Relaxed structures from a DFT study of the Σ43 (556)[1-10] symmetric tilt grain boundary in bcc Mo

They can include metastable forms and reference structures, such as a clean host or a free molecule. Learned potentials proposed many of the starting structures, and made any amorphous part.

One form of the boundary (Mo72), relaxed in r2SCAN:
72
Lattice="4.4559 0 0 0 10.3305 0 0 0 24.9647" pbc="T T T"
Mo 1.114 9.569 0.009
Mo 3.342 5.731 0.377
Mo 1.114 1.886 0.663
Mo 3.342 8.371 1.055
Mo 1.114 4.527 1.391
Mo 3.342 0.681 1.7
Mo 1.114 7.181 2.04
Mo 3.342 3.359 2.42
Mo 1.114 9.816 2.741
Mo 3.342 5.936 3.102
Mo 1.114 2.08 3.225
Mo 3.342 8.729 3.828
Mo 1.114 4.835 4.23
Mo 3.342 0.98 4.415
Mo 1.114 7.448 4.555
Mo 1.114 2.572 5.6
Mo 3.342 6.41 5.737
Mo 1.114 10.238 5.814
Mo 3.342 3.846 6.285
Mo 1.114 7.788 6.957
Mo 3.342 1.192 7.1
Mo 1.114 5.094 7.314
Mo 3.342 8.962 7.74
Mo 1.114 2.424 8.108
Mo 3.342 6.249 8.413
Mo 1.114 10.145 8.777
Mo 3.342 3.648 9.069
Mo 1.114 7.475 9.48
Mo 3.342 1.001 9.778
Mo 1.114 4.835 10.107
Mo 3.342 8.687 10.45
Mo 1.114 2.216 10.804
Mo 3.342 6.031 11.139
Mo 1.114 9.901 11.484
Mo 3.342 3.403 11.821
Mo 1.114 7.231 12.167
Mo 3.342 0.761 12.491
Mo 1.114 4.6 12.859
Mo 3.342 8.445 13.146
Mo 1.114 1.96 13.538
Mo 3.342 5.803 13.873
Mo 1.114 9.65 14.182
Mo 3.342 3.149 14.523
Mo 1.114 6.972 14.902
Mo 3.342 0.515 15.224
Mo 1.114 4.395 15.584
Mo 3.342 8.251 15.707
Mo 1.114 1.601 16.31
Mo 3.342 5.495 16.712
Mo 1.114 9.35 16.897
Mo 3.342 2.882 17.037
Mo 3.342 7.758 18.083
Mo 1.114 3.921 18.22
Mo 3.342 0.092 18.297
Mo 1.114 6.485 18.767
Mo 3.342 2.542 19.439
Mo 1.114 9.139 19.583
Mo 3.342 5.236 19.796
Mo 1.114 1.368 20.223
Mo 3.342 7.907 20.59
Mo 1.114 4.082 20.896
Mo 3.342 0.185 21.26
Mo 1.114 6.682 21.552
Mo 3.342 2.856 21.962
Mo 1.114 9.33 22.26
Mo 3.342 5.495 22.589
Mo 1.114 1.644 22.933
Mo 3.342 8.114 23.286
Mo 1.114 4.3 23.621
Mo 3.342 0.43 23.966
Mo 1.114 6.928 24.303
Mo 3.342 3.099 24.65

One form of the boundary (Mo74), relaxed in r2SCAN:
74
Lattice="4.4559 0 0 0 10.3305 0 0 0 25.6039" pbc="T T T"
Mo 2.228 8.96 0.012
Mo 0 5.097 0.419
Mo 2.228 1.273 0.694
Mo 0 7.748 1.048
Mo 2.228 3.892 1.402
Mo 0 0.069 1.678
Mo 2.228 6.536 2.084
Mo 0 2.712 2.433
Mo 2.228 9.189 2.705
Mo 0 5.351 3.117
Mo 2.228 1.541 3.44
Mo 0 7.984 3.751
Mo 0 0.259 4.232
Mo 2.228 4.134 4.16
Mo 2.228 6.862 4.813
Mo 0 3.023 5.262
Mo 2.228 9.463 5.461
Mo 0 5.667 5.777
Mo 0 0.738 6.612
Mo 0 8.352 6.563
Mo 2.228 4.508 6.765
Mo 2.228 1.951 7.314
Mo 2.228 7.116 7.584
Mo 2.228 9.674 8.133
Mo 0 3.186 8.335
Mo 0 5.903 8.286
Mo 0 0.502 9.121
Mo 2.228 4.298 9.437
Mo 0 8.188 9.636
Mo 2.228 1.697 10.085
Mo 0 5.425 10.666
Mo 2.228 9.299 10.738
Mo 0 2.819 11.147
Mo 2.228 6.706 11.458
Mo 0 0.186 11.781
Mo 2.228 4.024 12.194
Mo 0 7.878 12.466
Mo 2.228 1.371 12.814
Mo 0 5.234 13.221
Mo 2.228 9.058 13.496
Mo 0 2.583 13.85
Mo 2.228 6.438 14.204
Mo 0 10.262 14.48
Mo 2.228 3.795 14.886
Mo 0 7.618 15.235
Mo 2.228 1.141 15.506
Mo 0 4.98 15.919
Mo 2.228 8.79 16.242
Mo 0 2.347 16.553
Mo 2.228 6.197 16.962
Mo 0 10.071 17.034
Mo 2.228 3.469 17.615
Mo 0 7.308 18.064
Mo 2.228 0.867 18.263
Mo 0 4.664 18.579
Mo 0 1.979 19.365
Mo 0 9.593 19.414
Mo 2.228 5.822 19.567
Mo 2.228 8.379 20.116
Mo 2.228 3.214 20.386
Mo 2.228 0.657 20.935
Mo 0 4.427 21.088
Mo 0 7.144 21.137
Mo 0 9.829 21.923
Mo 2.228 6.032 22.239
Mo 0 2.142 22.438
Mo 2.228 8.634 22.887
Mo 2.228 1.032 23.54
Mo 0 4.906 23.468
Mo 0 7.512 23.949
Mo 2.228 3.625 24.26
Mo 0 10.145 24.583
Mo 2.228 6.307 24.996
Mo 0 2.453 25.268

One form of the boundary (Mo74), relaxed in r2SCAN:
74
Lattice="4.4559 0 0 0 10.3305 0 0 0 25.6357" pbc="T T T"
Mo 2.228 2.675 0.091
Mo 0 9.143 0.41
Mo 2.228 5.313 0.749
Mo 0 1.475 1.102
Mo 2.228 7.956 1.427
Mo 0 4.106 1.778
Mo 2.228 0.275 2.127
Mo 0 6.761 2.454
Mo 2.228 2.905 2.817
Mo 0 9.399 3.137
Mo 2.228 5.545 3.431
Mo 0 1.72 3.857
Mo 2.228 8.209 4.14
Mo 0 4.323 4.498
Mo 2.228 0.492 4.812
Mo 0 7.03 5.171
Mo 2.228 3.165 5.605
Mo 0 9.588 5.816
Mo 2.228 5.858 5.962
Mo 0 1.921 6.631
Mo 2.228 8.315 7.104
Mo 0 4.493 7.172
Mo 2.228 0.646 7.316
Mo 2.228 5.536 8.363
Mo 0 9.4 8.502
Mo 2.228 2.923 8.682
Mo 0 6.82 9.085
Mo 2.228 0.165 9.687
Mo 0 4.027 9.813
Mo 2.228 7.903 10.175
Mo 0 1.445 10.491
Mo 2.228 5.272 10.871
Mo 0 9.097 11.225
Mo 2.228 2.615 11.51
Mo 0 6.463 11.859
Mo 2.228 10.302 12.254
Mo 0 3.819 12.531
Mo 2.228 7.656 12.909
Mo 0 1.188 13.228
Mo 2.228 5.017 13.566
Mo 0 8.856 13.92
Mo 2.228 2.374 14.245
Mo 0 6.224 14.596
Mo 2.228 10.056 14.945
Mo 0 3.569 15.272
Mo 2.228 7.425 15.635
Mo 0 0.932 15.955
Mo 2.228 4.786 16.249
Mo 0 8.611 16.675
Mo 2.228 2.121 16.958
Mo 0 6.008 17.316
Mo 2.228 9.838 17.63
Mo 0 3.3 17.988
Mo 2.228 7.166 18.423
Mo 0 0.742 18.634
Mo 2.228 4.473 18.779
Mo 0 8.409 19.449
Mo 2.228 2.016 19.922
Mo 0 5.838 19.99
Mo 2.228 9.685 20.133
Mo 2.228 4.795 21.181
Mo 0 0.931 21.32
Mo 2.228 7.408 21.5
Mo 0 3.511 21.902
Mo 2.228 10.166 22.505
Mo 0 6.303 22.631
Mo 2.228 2.427 22.993
Mo 0 8.886 23.308
Mo 2.228 5.058 23.689
Mo 0 1.233 24.043
Mo 2.228 7.716 24.328
Mo 0 3.868 24.677
Mo 2.228 0.029 25.072
Mo 0 6.512 25.349

One form of the boundary (Mo156), relaxed in r2SCAN:
156
Lattice="8.9117 0 0 4.4559 10.3305 0 0 0 27.0356" pbc="T T T"
Mo 2.228 2.599 0.033
Mo 4.457 9.081 0.35
Mo 8.911 9.081 0.35
Mo 6.684 5.233 0.692
Mo 11.14 5.243 0.699
Mo 4.462 1.397 1.019
Mo 8.906 1.397 1.019
Mo 6.684 7.887 1.37
Mo 11.14 7.88 1.385
Mo 4.461 4.031 1.724
Mo 8.907 4.031 1.724
Mo 6.684 0.204 2.047
Mo 2.228 0.192 2.051
Mo 4.462 6.677 2.378
Mo 8.906 6.677 2.378
Mo 2.228 2.848 2.733
Mo 6.684 2.858 2.749
Mo 4.453 9.325 3.057
Mo 8.914 9.325 3.057
Mo 11.14 5.441 3.424
Mo 6.684 5.465 3.402
Mo 4.449 1.626 3.685
Mo 8.919 1.626 3.685
Mo 6.684 8.168 4.101
Mo 11.14 8.15 4.1
Mo 4.428 4.287 4.51
Mo 8.94 4.287 4.51
Mo 6.684 0.397 4.747
Mo 2.228 0.41 4.765
Mo 4.475 6.952 4.945
Mo 8.893 6.952 4.945
Mo 6.684 3.144 5.51
Mo 4.413 9.535 5.949
Mo 8.955 9.535 5.949
Mo 4.468 1.837 6.124
Mo 8.9 1.837 6.124
Mo 6.684 5.733 6.088
Mo 11.14 5.755 6.098
Mo 2.228 3.214 6.657
Mo 6.684 8.336 6.923
Mo 4.405 6.969 7.378
Mo 8.963 6.969 7.378
Mo 6.684 0.542 7.463
Mo 2.228 0.569 7.452
Mo 4.514 4.343 7.634
Mo 8.854 4.343 7.634
Mo 11.14 8.298 8.056
Mo 4.473 1.744 8.566
Mo 8.894 1.744 8.566
Mo 6.684 5.534 8.788
Mo 11.14 5.544 8.796
Mo 4.48 9.418 9.057
Mo 8.888 9.418 9.057
Mo 2.228 2.966 9.44
Mo 6.684 2.955 9.481
Mo 4.464 6.77 9.843
Mo 8.904 6.77 9.843
Mo 2.228 0.241 10.114
Mo 6.684 0.28 10.138
Mo 4.458 4.129 10.485
Mo 8.909 4.129 10.485
Mo 6.684 7.98 10.815
Mo 11.14 7.997 10.794
Mo 4.45 1.486 11.164
Mo 8.918 1.486 11.164
Mo 6.684 5.34 11.502
Mo 11.14 5.337 11.491
Mo 4.453 9.172 11.825
Mo 8.915 9.172 11.825
Mo 2.228 2.682 12.171
Mo 6.684 2.695 12.164
Mo 4.448 6.534 12.522
Mo 8.919 6.534 12.522
Mo 6.684 0.039 12.846
Mo 2.228 0.052 12.849
Mo 4.45 3.891 13.195
Mo 8.918 3.891 13.195
Mo 6.684 7.739 13.513
Mo 11.14 7.731 13.551
Mo 4.457 1.25 13.868
Mo 8.911 1.25 13.868
Mo 2.228 5.088 14.217
Mo 6.684 5.097 14.21
Mo 4.462 8.933 14.537
Mo 8.906 8.933 14.537
Mo 6.684 2.444 14.888
Mo 2.228 2.45 14.903
Mo 4.461 6.3 15.242
Mo 8.907 6.3 15.242
Mo 6.684 10.127 15.564
Mo 11.14 10.139 15.569
Mo 4.462 3.654 15.895
Mo 8.906 3.654 15.895
Mo 6.684 7.473 16.267
Mo 11.14 7.482 16.251
Mo 4.453 1.006 16.575
Mo 8.914 1.006 16.575
Mo 2.228 4.89 16.942
Mo 6.684 4.866 16.92
Mo 4.449 8.705 17.203
Mo 8.919 8.705 17.203
Mo 2.228 2.18 17.617
Mo 6.684 2.162 17.618
Mo 4.428 6.044 18.027
Mo 8.94 6.044 18.027
Mo 6.684 9.934 18.265
Mo 11.14 9.92 18.283
Mo 4.475 3.378 18.463
Mo 8.893 3.378 18.463
Mo 6.684 7.187 19.028
Mo 4.413 0.796 19.467
Mo 8.955 0.796 19.467
Mo 2.228 4.576 19.616
Mo 6.684 4.597 19.605
Mo 4.468 8.493 19.642
Mo 8.9 8.493 19.642
Mo 11.14 7.117 20.175
Mo 6.684 1.994 20.441
Mo 4.405 3.362 20.896
Mo 8.963 3.362 20.896
Mo 6.684 9.789 20.981
Mo 11.14 9.762 20.97
Mo 4.514 5.988 21.152
Mo 8.854 5.988 21.152
Mo 2.228 2.032 21.573
Mo 4.473 8.586 22.084
Mo 8.894 8.586 22.084
Mo 2.228 4.787 22.314
Mo 6.684 4.797 22.306
Mo 4.48 0.913 22.575
Mo 8.888 0.913 22.575
Mo 6.684 7.376 22.999
Mo 11.14 7.364 22.958
Mo 4.464 3.56 23.36
Mo 8.904 3.56 23.36
Mo 11.14 10.09 23.632
Mo 6.684 10.051 23.655
Mo 4.458 6.202 24.003
Mo 8.909 6.202 24.003
Mo 2.228 2.333 24.311
Mo 6.684 2.35 24.333
Mo 4.45 8.844 24.682
Mo 8.918 8.844 24.682
Mo 2.228 4.994 25.009
Mo 6.684 4.99 25.02
Mo 4.453 1.158 25.342
Mo 8.915 1.158 25.342
Mo 6.684 7.635 25.682
Mo 11.14 7.649 25.689
Mo 4.448 3.796 26.04
Mo 8.919 3.796 26.04
Mo 6.684 10.292 26.364
Mo 11.14 10.279 26.367
Mo 4.45 6.44 26.712
Mo 8.918 6.44 26.712
Mo 6.684 2.592 27.03

One form of the boundary (Mo74), relaxed in r2SCAN:
74
Lattice="4.4559 0 0 0 10.3305 0 0 0 25.6208" pbc="T T T"
Mo 3.342 5.545 0.344
Mo 1.114 1.669 0.642
Mo 3.342 8.211 1.033
Mo 1.114 4.347 1.337
Mo 3.342 0.485 1.684
Mo 1.114 7.014 2.031
Mo 3.342 3.115 2.281
Mo 1.114 9.633 2.751
Mo 3.342 5.804 3.047
Mo 1.114 1.91 3.332
Mo 3.342 8.473 3.784
Mo 1.114 4.645 4.064
Mo 3.342 0.671 4.484
Mo 1.114 7.241 4.655
Mo 3.342 3.329 4.764
Mo 1.114 10.038 5.694
Mo 3.342 6.318 5.843
Mo 1.114 2.293 5.972
Mo 3.342 4.016 7.043
Mo 1.114 7.782 7.104
Mo 3.342 1.335 7.257
Mo 1.114 5.243 7.714
Mo 3.342 9.08 7.845
Mo 1.114 2.649 8.554
Mo 3.342 6.484 8.735
Mo 1.114 10.327 8.878
Mo 3.342 3.813 9.529
Mo 1.114 7.684 9.697
Mo 3.342 1.132 10.04
Mo 1.114 5.05 10.457
Mo 3.342 8.903 10.676
Mo 1.114 2.357 11.137
Mo 3.342 6.257 11.439
Mo 1.114 10.074 11.731
Mo 3.342 3.573 12.148
Mo 1.114 7.458 12.424
Mo 3.342 0.927 12.796
Mo 1.114 4.785 13.154
Mo 3.342 8.662 13.452
Mo 1.114 2.119 13.844
Mo 3.342 5.983 14.148
Mo 1.114 9.846 14.494
Mo 3.342 3.317 14.841
Mo 1.114 7.215 15.092
Mo 3.342 0.698 15.561
Mo 1.114 4.526 15.857
Mo 3.342 8.42 16.143
Mo 1.114 1.858 16.594
Mo 3.342 5.686 16.874
Mo 1.114 9.66 17.295
Mo 3.342 3.089 17.466
Mo 1.114 7.002 17.575
Mo 3.342 0.293 18.505
Mo 1.114 4.013 18.653
Mo 3.342 8.038 18.783
Mo 3.342 2.548 19.914
Mo 1.114 6.314 19.853
Mo 1.114 8.995 20.067
Mo 3.342 5.088 20.524
Mo 1.114 1.25 20.656
Mo 3.342 7.682 21.365
Mo 1.114 3.847 21.545
Mo 3.342 0.003 21.688
Mo 1.114 6.517 22.339
Mo 3.342 2.647 22.507
Mo 1.114 9.198 22.85
Mo 3.342 5.28 23.267
Mo 1.114 1.427 23.487
Mo 3.342 7.974 23.947
Mo 1.114 4.074 24.249
Mo 3.342 0.256 24.542
Mo 1.114 6.758 24.958
Mo 3.342 2.873 25.234
Mo 1.114 9.404 25.606

The cleaved cell (Mo74), relaxed in r2SCAN:
74
Lattice="4.4559 0 0 0 10.3305 0 0 0 38.6357" pbc="T T F"
Mo 2.23 5.542 7.078
Mo 0.002 9.336 7.388
Mo 2.23 2.858 7.635
Mo 0.002 6.691 7.896
Mo 2.23 0.208 8.22
Mo 0.002 4.027 8.486
Mo 2.23 7.942 8.73
Mo 0.002 1.451 9.054
Mo 2.23 5.286 9.493
Mo 0.002 9.11 9.833
Mo 2.23 2.634 10.146
Mo 0.002 6.477 10.506
Mo 2.23 10.315 10.831
Mo 0.002 3.822 11.19
Mo 2.23 7.678 11.55
Mo 0.002 1.191 11.873
Mo 2.23 5.03 12.23
Mo 0.002 8.869 12.571
Mo 2.23 2.373 12.901
Mo 0.002 6.236 13.26
Mo 2.23 10.06 13.593
Mo 0.002 3.57 13.924
Mo 2.23 7.432 14.286
Mo 0.002 0.935 14.605
Mo 2.23 4.792 14.899
Mo 0.002 8.623 15.31
Mo 2.23 2.127 15.597
Mo 0.002 6.015 15.96
Mo 2.23 9.845 16.27
Mo 0.002 3.312 16.62
Mo 2.23 7.175 17.052
Mo 0.002 0.753 17.282
Mo 2.23 4.484 17.436
Mo 0.002 8.407 18.099
Mo 2.23 2.026 18.569
Mo 0.002 5.837 18.654
Mo 2.23 9.69 18.774
Mo 2.23 4.786 19.843
Mo 0.002 0.919 19.972
Mo 2.23 7.408 20.141
Mo 0.002 3.501 20.566
Mo 2.23 10.148 21.153
Mo 0.002 6.301 21.297
Mo 2.23 2.411 21.66
Mo 0.002 8.88 21.994
Mo 2.23 5.055 22.352
Mo 0.002 1.222 22.707
Mo 2.23 7.71 23.003
Mo 0.002 3.863 23.34
Mo 2.23 0.02 23.734
Mo 0.002 6.5 24.009
Mo 2.23 2.668 24.376
Mo 0.002 9.127 24.705
Mo 2.23 5.311 25.039
Mo 0.002 1.471 25.382
Mo 2.23 7.941 25.724
Mo 0.002 4.109 26.065
Mo 2.23 0.258 26.407
Mo 0.002 6.757 26.76
Mo 2.23 2.917 27.089
Mo 0.002 9.387 27.442
Mo 2.23 5.554 27.8
Mo 0.002 1.711 28.134
Mo 2.23 8.2 28.486
Mo 0.002 4.347 28.805
Mo 2.23 0.52 29.141
Mo 0.002 7.017 29.574
Mo 2.23 3.179 29.905
Mo 0.002 9.591 30.151
Mo 2.23 5.777 30.412
Mo 0.002 1.925 30.737
Mo 2.23 8.429 31.004
Mo 0.002 4.572 31.247
Mo 2.23 0.774 31.557

The cleaved cell (Mo74), relaxed in r2SCAN:
74
Lattice="4.4559 0 0 0 10.3305 0 0 0 38.6357" pbc="T T F"
Mo 0.002 9.395 6.922
Mo 2.23 2.866 7.233
Mo 0.002 6.722 7.473
Mo 2.23 0.217 7.74
Mo 0.002 4.073 8.07
Mo 2.23 7.884 8.329
Mo 0.002 1.47 8.57
Mo 2.23 5.312 8.901
Mo 0.002 9.144 9.339
Mo 2.23 2.638 9.671
Mo 0.002 6.497 9.997
Mo 2.23 0.002 10.348
Mo 0.002 3.85 10.671
Mo 2.23 7.683 11.036
Mo 0.002 1.21 11.391
Mo 2.23 5.056 11.714
Mo 0.002 8.891 12.085
Mo 2.23 2.4 12.405
Mo 0.002 6.251 12.756
Mo 2.23 10.073 13.097
Mo 0.002 3.603 13.432
Mo 2.23 7.445 13.79
Mo 0.002 0.959 14.108
Mo 2.23 4.814 14.409
Mo 0.002 8.643 14.817
Mo 2.23 2.145 15.096
Mo 0.002 6.04 15.471
Mo 2.23 9.865 15.773
Mo 0.002 3.332 16.126
Mo 2.23 7.192 16.563
Mo 0.002 0.772 16.782
Mo 2.23 4.5 16.932
Mo 0.002 8.433 17.606
Mo 2.23 2.045 18.065
Mo 0.002 5.868 18.163
Mo 2.23 9.716 18.278
Mo 2.23 4.829 19.337
Mo 0.002 0.955 19.474
Mo 2.23 7.444 19.657
Mo 0.002 3.538 20.06
Mo 2.23 10.193 20.654
Mo 0.002 6.339 20.799
Mo 2.23 2.453 21.15
Mo 0.002 8.921 21.491
Mo 2.23 5.088 21.85
Mo 0.002 1.263 22.21
Mo 2.23 7.749 22.504
Mo 0.002 3.9 22.841
Mo 2.23 0.06 23.229
Mo 0.002 6.539 23.508
Mo 2.23 2.71 23.887
Mo 0.002 9.162 24.208
Mo 2.23 5.362 24.544
Mo 0.002 1.497 24.886
Mo 2.23 7.987 25.221
Mo 0.002 4.15 25.566
Mo 2.23 0.293 25.904
Mo 0.002 6.794 26.272
Mo 2.23 2.953 26.56
Mo 0.002 9.422 26.956
Mo 2.23 5.61 27.285
Mo 0.002 1.736 27.623
Mo 2.23 8.252 27.995
Mo 0.002 4.385 28.305
Mo 2.23 0.57 28.649
Mo 0.002 7.026 29.074
Mo 2.23 3.206 29.297
Mo 0.002 9.624 29.68
Mo 2.23 5.876 29.956
Mo 0.002 1.946 30.307
Mo 2.23 8.47 30.529
Mo 0.002 4.555 30.865
Mo 2.23 0.812 31.141
Mo 2.23 3.417 31.714
